Relaxed structures from a DFT study of Ag on Mo's site at the 1/2⟨111⟩ screw dislocation in Mo (Im-3m)

They can include metastable forms and reference structures, such as a clean host or a free molecule. Learned potentials proposed many of the starting structures, and made any amorphous part.

The defect in the dipole's cell (AgMo692), relaxed in PBEsol with the first 510 atoms held:
693
Lattice="26.8772 -24.396 1.3538 26.8772 24.396 -1.3538 0 0 8.1315" pbc="T T T"
Mo 27.551 21.079 -1.038
Mo 14.741 12.197 -0.55
Mo 18.612 9.994 -0.378
Mo 18.611 14.401 -0.379
Mo 18.619 5.584 -0.28
Mo 22.465 7.778 -0.258
Mo 26.304 9.98 -0.275
Mo 22.466 12.197 -0.3
Mo 26.304 14.414 -0.275
Mo 22.464 16.616 -0.258
Mo 30.125 16.645 -0.294
Mo 30.104 3.303 -0.164
Mo 26.291 5.543 -0.197
Mo 26.291 18.851 -0.195
Mo 30.104 21.093 -0.162
Mo 18.591 1.157 -0.052
Mo 9.552 3.385 -0.087
Mo 22.445 3.35 -0.132
Mo 26.25 1.105 -0.048
Mo 26.25 23.29 -0.046
Mo 9.573 7.785 0.066
Mo 33.864 -3.379 0.217
Mo 18.54 -3.298 0.217
Mo 37.721 -1.165 0.218
Mo 14.756 -1.093 0.219
Mo 46.767 -3.369 0.291
Mo 13.46 5.582 0.335
Mo 13.452 9.99 0.295
Mo 42.921 -1.168 0.367
Mo 4.481 -1.073 0.375
Mo 50.574 -1.123 0.409
Mo 46.715 1.072 0.525
Mo 8.275 1.167 0.533
Mo 17.328 7.789 0.514
Mo 17.321 12.197 0.467
Mo 37.745 -9.991 0.606
Mo 37.737 -5.582 0.565
Mo 4.43 3.369 0.609
Mo 21.183 9.991 0.593
Mo 25.027 12.197 0.622
Mo 21.183 14.403 0.593
Mo 28.854 14.42 0.602
Mo 13.476 1.164 0.683
Mo 17.332 3.379 0.684
Mo 28.844 5.531 0.683
Mo 21.181 5.573 0.682
Mo 25.023 7.767 0.661
Mo 25.022 16.627 0.661
Mo 21.18 18.821 0.681
Mo 28.843 18.864 0.685
Mo 41.624 -7.786 0.834
Mo 10.882 -3.336 0.824
Mo 28.804 1.088 0.845
Mo 24.998 3.333 0.777
Mo 8.274 5.585 0.841
Mo 24.997 21.062 0.779
Mo 24.946 -1.106 0.948
Mo 21.143 1.14 0.86
Mo 28.752 -3.35 1.032
Mo 41.644 -3.385 0.987
Mo 32.605 -1.158 0.952
Mo 17.288 -1.068 1.019
Mo 24.905 -18.852 1.096
Mo 45.495 -5.585 1.072
Mo 24.905 -5.544 1.097
Mo 21.092 -3.304 1.065
Mo 12.16 3.405 1.129
Mo 12.16 7.783 1.13
Mo 32.578 -18.811 1.182
Mo 28.732 -16.617 1.158
Mo 24.893 -14.415 1.175
Mo 28.731 -12.198 1.2
Mo 24.893 -9.98 1.175
Mo 21.071 -7.75 1.196
Mo 28.732 -7.779 1.159
Mo 32.578 -5.584 1.18
Mo 49.321 -3.351 1.222
Mo 7.031 -1.067 1.238
Mo 32.585 -14.402 1.279
Mo 32.585 -9.994 1.279
Mo 36.428 -3.385 1.264
Mo 45.468 -1.158 1.301
Mo 16.033 9.992 1.327
Mo 16.033 14.403 1.326
Mo 36.455 -12.198 1.45
Mo 36.449 -7.785 1.418
Mo 13.438 -3.337 1.432
Mo 3.176 1.141 1.397
Mo 49.269 1.088 1.41
Mo 16.046 5.584 1.418
Mo 19.9 7.787 1.502
Mo 23.747 9.985 1.53
Mo 19.897 12.197 1.456
Mo 27.58 12.197 1.513
Mo 23.747 14.409 1.53
Mo 19.899 16.607 1.502
Mo 31.394 18.871 1.538
Mo 40.328 -9.991 1.648
Mo 10.846 1.166 1.581
Mo 6.988 3.379 1.576
Mo 19.891 3.368 1.649
Mo 23.737 5.558 1.61
Mo 27.576 7.757 1.552
Mo 27.576 16.637 1.553
Mo 23.736 18.836 1.611
Mo 40.336 -5.583 1.687
Mo 31.358 1.073 1.729
Mo 16.045 1.166 1.726
Mo 27.551 3.316 1.671
Mo 27.551 21.079 1.672
Mo 27.5 -23.273 1.845
Mo 27.5 -1.123 1.845
Mo 23.697 1.122 1.766
Mo 23.645 -21.079 1.938
Mo 44.204 -7.79 1.866
Mo 23.645 -3.317 1.94
Mo 35.151 -1.167 1.885
Mo 19.838 -1.074 1.882
Mo 10.861 5.582 1.923
Mo 27.46 -18.837 2
Mo 27.46 -5.559 2.001
Mo 31.305 -3.369 1.962
Mo 44.208 -3.379 2.035
Mo 5.78 -3.297 2.04
Mo 40.35 -1.167 2.029
Mo 9.564 -1.092 2.039
Mo 23.621 -16.638 2.058
Mo 31.297 -16.608 2.109
Mo 27.449 -14.409 2.081
Mo 23.616 -12.198 2.098
Mo 27.449 -9.986 2.081
Mo 23.62 -7.758 2.059
Mo 31.297 -7.788 2.109
Mo 19.802 -5.525 2.075
Mo 15.989 -3.308 2.129
Mo 31.3 -12.198 2.155
Mo 35.15 -5.585 2.193
Mo 1.927 -1.089 2.201
Mo 48.02 -1.142 2.214
Mo 14.747 7.785 2.193
Mo 14.741 12.197 2.161
Mo 35.164 -14.403 2.285
Mo 35.163 -9.993 2.284
Mo 51.823 1.105 2.303
Mo 5.729 1.157 2.31
Mo 14.768 3.384 2.347
Mo 18.612 9.994 2.332
Mo 18.611 14.401 2.332
Mo 47.969 3.303 2.419
Mo 18.619 5.584 2.431
Mo 26.304 9.98 2.436
Mo 22.466 12.197 2.411
Mo 26.304 14.414 2.436
Mo 30.125 16.645 2.417
Mo 39.037 -12.198 2.483
Mo 39.036 -7.784 2.481
Mo 39.037 -3.406 2.482
Mo 12.159 -1.109 2.486
Mo 30.104 3.303 2.546
Mo 26.291 5.543 2.514
Mo 22.465 7.778 2.452
Mo 22.464 16.616 2.452
Mo 26.291 18.851 2.515
Mo 30.104 21.093 2.549
Mo 9.552 3.385 2.624
Mo 22.445 3.35 2.579
Mo 26.25 1.105 2.663
Mo 18.591 1.157 2.659
Mo 26.25 23.29 2.665
Mo 26.199 -21.062 2.832
Mo 42.922 -5.586 2.769
Mo 8.331 -3.307 2.838
Mo 26.198 -3.333 2.834
Mo 22.392 -1.089 2.766
Mo 30.053 -1.141 2.751
Mo 9.573 7.785 2.777
Mo 22.353 -18.865 2.926
Mo 30.016 -18.822 2.929
Mo 26.174 -16.628 2.949
Mo 26.174 -7.768 2.95
Mo 30.016 -5.574 2.929
Mo 22.352 -5.531 2.928
Mo 33.864 -3.379 2.928
Mo 18.54 -3.298 2.928
Mo 37.721 -1.165 2.929
Mo 14.756 -1.093 2.93
Mo 30.013 -14.404 3.018
Mo 26.17 -12.198 2.989
Mo 22.342 -9.975 3.01
Mo 30.013 -9.992 3.018
Mo 46.767 -3.369 3.001
Mo 13.46 5.582 3.046
Mo 13.452 9.99 3.005
Mo 33.869 -16.606 3.099
Mo 33.875 -12.198 3.144
Mo 33.869 -7.79 3.097
Mo 42.921 -1.168 3.078
Mo 4.481 -1.073 3.086
Mo 50.574 -1.123 3.12
Mo 46.715 1.072 3.236
Mo 8.275 1.167 3.243
Mo 17.328 7.789 3.224
Mo 17.321 12.197 3.178
Mo 37.745 -14.406 3.317
Mo 37.745 -9.991 3.316
Mo 37.737 -5.582 3.276
Mo 4.43 3.369 3.32
Mo 21.183 9.991 3.303
Mo 25.027 12.197 3.332
Mo 21.183 14.403 3.303
Mo 28.854 14.42 3.313
Mo 13.476 1.164 3.394
Mo 17.332 3.379 3.394
Mo 28.844 5.531 3.393
Mo 21.181 5.573 3.393
Mo 25.023 7.767 3.371
Mo 25.022 16.627 3.372
Mo 21.18 18.821 3.392
Mo 28.844 18.864 3.396
Mo 41.624 -7.786 3.545
Mo 10.882 -3.336 3.535
Mo 24.998 3.333 3.488
Mo 24.997 21.062 3.489
Mo 21.143 1.14 3.571
Mo 28.804 1.088 3.556
Mo 8.274 5.585 3.552
Mo 28.753 -21.045 3.743
Mo 28.752 -3.35 3.743
Mo 41.644 -3.385 3.697
Mo 32.605 -1.158 3.663
Mo 17.288 -1.068 3.73
Mo 24.946 -1.106 3.658
Mo 24.905 -18.852 3.806
Mo 45.495 -5.585 3.782
Mo 24.905 -5.544 3.808
Mo 21.092 -3.304 3.775
Mo 12.16 3.405 3.839
Mo 12.16 7.783 3.84
Mo 32.578 -18.811 3.893
Mo 28.732 -16.617 3.869
Mo 24.893 -14.415 3.885
Mo 28.731 -12.198 3.911
Mo 24.893 -9.98 3.886
Mo 21.071 -7.75 3.906
Mo 28.732 -7.779 3.869
Mo 32.578 -5.584 3.891
Mo 49.321 -3.351 3.932
Mo 7.031 -1.067 3.949
Mo 32.585 -14.402 3.989
Mo 32.585 -9.994 3.989
Mo 36.429 -3.385 3.975
Mo 45.468 -1.158 4.011
Mo 16.033 9.992 4.037
Mo 16.033 14.403 4.036
Mo 36.449 -7.785 4.129
Mo 13.438 -3.337 4.143
Mo 3.176 1.141 4.108
Mo 49.269 1.088 4.12
Mo 16.046 5.584 4.129
Mo 36.455 -12.198 4.161
Mo 19.9 7.787 4.213
Mo 23.747 9.985 4.24
Mo 19.897 12.197 4.166
Mo 27.58 12.197 4.223
Mo 23.747 14.409 4.24
Mo 19.899 16.607 4.212
Mo 31.394 18.871 4.248
Mo 10.846 1.166 4.292
Mo 6.988 3.379 4.286
Mo 23.737 5.558 4.321
Mo 27.576 7.757 4.262
Mo 27.576 16.637 4.264
Mo 23.736 18.836 4.321
Mo 40.328 -9.991 4.359
Mo 40.336 -5.583 4.398
Mo 31.358 1.073 4.439
Mo 16.045 1.166 4.437
Mo 27.551 3.316 4.381
Mo 19.891 3.368 4.359
Mo 27.551 21.079 4.383
Mo 23.697 1.122 4.476
Mo 27.5 -23.273 4.556
Mo 23.645 -21.079 4.649
Mo 44.204 -7.79 4.576
Mo 35.151 -1.167 4.596
Mo 19.838 -1.074 4.593
Mo 27.5 -1.123 4.556
Mo 10.861 5.582 4.634
Mo 27.46 -18.837 4.71
Mo 27.46 -5.559 4.711
Mo 31.305 -3.369 4.673
Mo 44.209 -3.379 4.746
Mo 23.645 -3.317 4.651
Mo 40.351 -1.167 4.739
Mo 9.564 -1.092 4.749
Mo 23.621 -16.638 4.768
Mo 31.297 -16.608 4.82
Mo 27.449 -14.409 4.792
Mo 23.616 -12.198 4.809
Mo 27.449 -9.986 4.792
Mo 23.62 -7.758 4.77
Mo 31.297 -7.788 4.819
Mo 19.802 -5.525 4.785
Mo 5.78 -3.298 4.751
Mo 15.989 -3.308 4.839
Mo 31.3 -12.198 4.865
Mo 35.15 -5.585 4.903
Mo 1.927 -1.089 4.911
Mo 48.02 -1.142 4.924
Mo 14.747 7.785 4.903
Mo 14.741 12.197 4.871
Mo 35.164 -14.403 4.996
Mo 35.163 -9.993 4.995
Mo 51.823 1.105 5.013
Mo 5.729 1.157 5.021
Mo 18.612 9.994 5.043
Mo 18.611 14.401 5.042
Mo 47.969 3.303 5.129
Mo 14.768 3.384 5.058
Mo 18.619 5.584 5.141
Mo 26.304 9.98 5.146
Mo 22.466 12.197 5.121
Mo 26.304 14.414 5.146
Mo 30.125 16.645 5.127
Mo 39.037 -12.198 5.193
Mo 39.036 -7.784 5.192
Mo 39.037 -3.406 5.193
Mo 12.159 -1.109 5.196
Mo 26.291 5.543 5.224
Mo 22.465 7.778 5.163
Mo 22.464 16.616 5.163
Mo 26.291 18.851 5.226
Mo 30.104 3.303 5.257
Mo 9.552 3.385 5.334
Mo 22.445 3.35 5.289
Mo 30.104 21.093 5.259
Mo 26.25 1.105 5.373
Mo 18.591 1.157 5.369
Mo 26.25 23.29 5.375
Mo 26.199 -21.062 5.543
Mo 42.922 -5.586 5.48
Mo 8.331 -3.307 5.549
Mo 26.198 -3.333 5.544
Mo 22.392 -1.089 5.476
Mo 30.053 -1.141 5.462
Mo 9.573 7.785 5.487
Mo 22.353 -18.865 5.636
Mo 30.016 -18.822 5.64
Mo 30.016 -5.574 5.639
Mo 22.352 -5.531 5.639
Mo 33.864 -3.379 5.638
Mo 18.54 -3.298 5.638
Mo 37.721 -1.164 5.639
Mo 14.756 -1.093 5.64
Mo 26.174 -16.628 5.66
Mo 30.013 -14.404 5.729
Mo 26.17 -12.198 5.7
Mo 22.342 -9.975 5.72
Mo 30.013 -9.992 5.729
Mo 26.174 -7.768 5.661
Mo 46.767 -3.369 5.712
Mo 13.452 9.99 5.716
Mo 33.869 -16.606 5.809
Mo 33.869 -7.79 5.808
Mo 42.921 -1.168 5.788
Mo 4.481 -1.073 5.796
Mo 50.574 -1.123 5.83
Mo 13.46 5.582 5.756
Mo 33.875 -12.198 5.854
Mo 46.715 1.072 5.946
Mo 17.328 7.789 5.935
Mo 17.321 12.197 5.888
Mo 37.745 -14.406 6.027
Mo 37.745 -9.991 6.027
Mo 37.737 -5.582 5.986
Mo 8.275 1.167 5.954
Mo 4.43 3.369 6.03
Mo 21.183 9.991 6.014
Mo 25.027 12.197 6.043
Mo 21.183 14.403 6.014
Mo 28.854 14.42 6.024
Mo 13.476 1.164 6.105
Mo 17.332 3.379 6.105
Mo 28.844 5.531 6.104
Mo 21.181 5.573 6.103
Mo 25.023 7.767 6.082
Mo 25.022 16.627 6.083
Mo 21.18 18.821 6.103
Mo 28.844 18.864 6.107
Mo 10.882 -3.336 6.245
Mo 24.998 3.333 6.198
Mo 24.997 21.062 6.2
Mo 41.624 -7.786 6.255
Mo 21.143 1.14 6.281
Mo 28.804 1.088 6.266
Mo 8.274 5.585 6.262
Mo 41.644 -3.385 6.408
Mo 32.605 -1.158 6.374
Mo 17.288 -1.068 6.44
Mo 24.946 -1.106 6.369
Mo 28.753 -21.045 6.454
Mo 24.905 -18.852 6.517
Mo 45.495 -5.585 6.493
Mo 24.905 -5.544 6.518
Mo 28.752 -3.35 6.453
Mo 21.092 -3.304 6.486
Mo 32.578 -18.811 6.603
Mo 28.732 -16.617 6.579
Mo 24.893 -14.415 6.596
Mo 28.731 -12.198 6.621
Mo 24.893 -9.98 6.596
Mo 21.071 -7.75 6.617
Mo 28.732 -7.779 6.58
Mo 32.578 -5.584 6.601
Mo 49.321 -3.351 6.643
Mo 12.16 3.405 6.55
Mo 12.16 7.783 6.551
Mo 32.585 -14.402 6.7
Mo 32.585 -9.994 6.7
Mo 36.428 -3.385 6.685
Mo 45.468 -1.158 6.722
Mo 7.031 -1.067 6.659
Mo 16.033 9.992 6.748
Mo 16.033 14.403 6.747
Mo 36.449 -7.785 6.839
Mo 3.176 1.141 6.819
Mo 49.269 1.088 6.83
Mo 16.046 5.584 6.839
Mo 36.455 -12.198 6.871
Mo 13.438 -3.337 6.854
Mo 19.9 7.787 6.924
Mo 19.897 12.197 6.877
Mo 27.58 12.197 6.934
Mo 19.899 16.607 6.923
Mo 10.846 1.166 7.003
Mo 6.988 3.379 6.997
Mo 23.737 5.558 7.032
Mo 27.576 7.757 6.973
Mo 23.747 9.985 6.951
Mo 23.747 14.409 6.951
Mo 27.576 16.637 6.974
Mo 23.736 18.836 7.032
Mo 31.394 18.871 6.959
Mo 40.328 -9.991 7.069
Mo 40.336 -5.583 7.108
Mo 31.358 1.073 7.149
Mo 16.045 1.166 7.148
Mo 27.551 3.316 7.092
Mo 19.891 3.368 7.07
Mo 23.697 1.122 7.187
Mo 27.5 -23.273 7.266
Mo 44.204 -7.79 7.287
Mo 35.152 -1.167 7.306
Mo 19.838 -1.074 7.304
Mo 27.5 -1.123 7.266
Mo 10.861 5.582 7.345
Mo 23.645 -21.079 7.359
Mo 27.46 -18.837 7.421
Mo 27.46 -5.559 7.421
Mo 31.305 -3.369 7.383
Mo 23.645 -3.317 7.361
Mo 40.351 -1.167 7.449
Mo 23.621 -16.638 7.479
Mo 31.297 -16.608 7.53
Mo 27.449 -14.409 7.502
Mo 23.616 -12.198 7.519
Mo 27.449 -9.986 7.502
Mo 23.62 -7.758 7.48
Mo 31.297 -7.788 7.529
Mo 19.802 -5.525 7.496
Mo 44.209 -3.379 7.457
Mo 5.78 -3.297 7.462
Mo 15.989 -3.308 7.55
Mo 9.564 -1.092 7.46
Mo 31.3 -12.198 7.575
Mo 35.15 -5.585 7.614
Mo 1.927 -1.089 7.622
Mo 48.02 -1.142 7.634
Mo 14.747 7.785 7.614
Mo 35.164 -14.403 7.705
Mo 35.163 -9.993 7.705
Mo 51.823 1.105 7.724
Mo 5.729 1.157 7.732
Mo 47.969 3.303 7.84
Mo 14.768 3.384 7.769
Mo 39.037 -12.198 7.903
Mo 39.036 -7.784 7.902
Mo 39.037 -3.406 7.904
Mo 12.159 -1.109 7.907
Mo 42.922 -5.586 8.191
Mo 22.392 -1.089 8.187
Mo 30.053 -1.141 8.172
Mo 26.199 -21.062 8.253
Mo 22.353 -18.865 8.346
Mo 30.016 -5.574 8.349
Mo 22.352 -5.531 8.349
Mo 8.33 -3.307 8.26
Mo 26.198 -3.333 8.254
Mo 30.016 -18.822 8.35
Mo 26.174 -16.628 8.37
Mo 30.013 -14.404 8.439
Mo 26.17 -12.198 8.41
Mo 22.342 -9.975 8.43
Mo 30.013 -9.992 8.439
Mo 26.174 -7.768 8.371
Mo 33.869 -16.606 8.519
Mo 33.869 -7.79 8.518
Mo 33.875 -12.198 8.564
Mo 37.745 -14.406 8.737
Mo 28.753 -21.045 9.164
Mo 37.72 12.231 -0.587
Mo 33.929 9.976 -0.43
Mo 33.944 14.419 -0.441
Mo 30.124 7.749 -0.293
Mo 30.126 12.198 -0.335
Mo 44.129 5.526 -0.099
Mo 40.314 3.339 0.075
Mo 40.286 7.813 0.118
Mo 40.288 12.156 0.134
Mo 36.483 5.536 0.417
Mo 36.487 9.982 0.359
Mo 36.483 14.423 0.356
Mo 14.706 -5.545 0.491
Mo 32.667 7.75 0.543
Mo 32.667 12.198 0.501
Mo 32.671 16.647 0.54
Mo 28.853 9.975 0.604
Mo 10.888 -7.774 0.749
Mo 36.441 1.09 0.684
Mo 32.657 3.296 0.685
Mo 46.68 5.524 0.717
Mo 42.865 3.307 0.771
Mo 42.857 7.753 0.913
Mo 7.066 -5.526 0.997
Mo 39.036 1.109 1.125
Mo 39.036 5.558 1.129
Mo 21.075 -16.647 1.192
Mo 21.072 -12.197 1.235
Mo 39.014 9.986 1.179
Mo 17.271 -14.42 1.337
Mo 17.252 -9.976 1.342
Mo 17.253 -5.528 1.258
Mo 35.204 12.199 1.317
Mo 35.217 16.639 1.34
Mo 35.205 7.757 1.35
Mo 13.432 -7.774 1.505
Mo 35.208 3.307 1.488
Mo 31.395 5.523 1.538
Mo 31.394 9.973 1.452
Mo 31.401 14.423 1.451
Mo 41.631 1.09 1.569
Mo 45.418 3.296 1.568
Mo 9.613 -5.543 1.764
Mo 41.575 5.557 1.836
Mo 41.591 9.98 1.889
Mo 37.755 7.766 2.12
Mo 37.755 12.202 2.105
Mo 19.803 -14.423 2.16
Mo 19.796 -9.974 2.161
Mo 37.758 3.337 2.178
Mo 15.982 -12.194 2.301
Mo 15.979 -7.759 2.274
Mo 33.948 9.976 2.273
Mo 33.945 14.422 2.269
Mo 44.164 1.067 2.372
Mo 33.944 5.525 2.354
Mo 30.123 7.748 2.416
Mo 30.125 12.2 2.375
Mo 12.16 -9.988 2.483
Mo 12.159 -5.557 2.483
Mo 33.909 1.067 2.592
Mo 44.13 5.525 2.611
Mo 40.316 3.337 2.785
Mo 40.319 7.765 2.845
Mo 22.343 -14.42 3.006
Mo 18.529 -16.647 3.065
Mo 18.528 -12.198 3.109
Mo 18.526 -7.75 3.071
Mo 36.498 5.558 3.13
Mo 36.483 9.982 3.077
Mo 36.497 14.401 3.07
Mo 14.706 -5.543 3.2
Mo 32.668 12.197 3.212
Mo 14.7 -9.996 3.251
Mo 32.668 7.749 3.254
Mo 28.854 9.975 3.314
Mo 32.67 16.647 3.252
Mo 36.442 1.091 3.395
Mo 32.656 3.296 3.396
Mo 46.68 5.524 3.427
Mo 10.886 -7.771 3.459
Mo 42.865 3.307 3.477
Mo 42.868 7.756 3.616
Mo 7.067 -5.529 3.707
Mo 39.04 1.109 3.832
Mo 39.036 5.557 3.837
Mo 39.061 9.985 3.787
Mo 21.074 -16.648 3.903
Mo 21.072 -12.196 3.947
Mo 17.249 -14.42 4.047
Mo 17.252 -5.529 3.97
Mo 35.214 12.202 4.019
Mo 35.218 16.638 4.048
Mo 17.251 -9.975 4.053
Mo 35.217 7.754 4.053
Mo 13.442 -12.195 4.215
Mo 13.434 -7.772 4.216
Mo 35.208 3.307 4.194
Mo 31.394 5.524 4.248
Mo 31.393 9.973 4.16
Mo 31.401 14.422 4.161
Mo 41.633 1.089 4.28
Mo 45.417 3.296 4.279
Mo 9.615 -5.543 4.475
Mo 41.59 5.535 4.549
Mo 41.587 9.981 4.607
Mo 37.788 7.813 4.847
Mo 37.785 12.156 4.833
Mo 19.802 -14.423 4.868
Mo 19.796 -9.973 4.871
Mo 37.76 3.34 4.889
Mo 15.992 -12.198 5.004
Mo 15.979 -7.758 4.981
Mo 33.926 9.976 4.982
Mo 33.945 14.421 4.98
Mo 44.166 1.065 5.082
Mo 33.945 5.526 5.064
Mo 30.122 7.749 5.128
Mo 30.124 12.199 5.086
Mo 12.159 -9.988 5.191
Mo 12.161 -5.557 5.193
Mo 33.909 1.067 5.303
Mo 44.131 5.528 5.321
Mo 40.315 3.34 5.496
Mo 40.356 7.737 5.536
Mo 22.344 -14.42 5.717
Mo 18.53 -16.647 5.776
Mo 18.529 -12.198 5.82
Mo 18.525 -7.749 5.782
Mo 36.489 5.545 5.83
Mo 36.415 9.983 5.777
Mo 36.488 14.413 5.769
Mo 14.707 -5.544 5.912
Mo 32.671 12.198 5.92
Mo 14.714 -9.974 5.965
Mo 32.67 7.749 5.962
Mo 28.851 9.975 6.025
Mo 32.672 16.646 5.961
Mo 36.441 1.091 6.105
Mo 32.656 3.297 6.106
Mo 46.681 5.524 6.138
Mo 10.887 -7.773 6.17
Mo 42.865 3.307 6.191
Mo 42.869 7.754 6.331
Mo 7.067 -5.528 6.418
Mo 39.038 1.111 6.544
Mo 39.036 5.559 6.548
Ag 39.037 9.981 6.549
Mo 21.073 -16.646 6.613
Mo 21.07 -12.197 6.657
Mo 17.254 -5.526 6.68
Mo 35.203 12.201 6.733
Mo 17.268 -14.42 6.75
Mo 17.253 -9.978 6.763
Mo 35.204 7.754 6.767
Mo 35.218 16.638 6.759
Mo 13.477 -12.165 6.907
Mo 13.432 -7.775 6.927
Mo 35.208 3.307 6.906
Mo 31.395 9.973 6.871
Mo 31.399 14.423 6.872
Mo 41.632 1.091 6.99
Mo 45.417 3.296 6.99
Mo 31.394 5.524 6.959
Mo 9.614 -5.544 7.185
Mo 41.584 5.545 7.267
Mo 41.659 9.982 7.321
Mo 19.801 -14.423 7.58
Mo 19.798 -9.973 7.582
Mo 37.759 3.34 7.6
Mo 37.718 7.738 7.561
Mo 15.993 -12.195 7.719
Mo 15.979 -7.759 7.695
Mo 44.164 1.067 7.793
Mo 33.943 5.527 7.775
Mo 12.159 -9.99 7.903
Mo 12.16 -5.557 7.903
Mo 33.908 1.065 8.014
Mo 22.346 -14.42 8.427
Mo 18.527 -16.647 8.489
Mo 18.526 -12.198 8.532
Mo 18.525 -7.75 8.493
Mo 14.708 -9.983 8.683
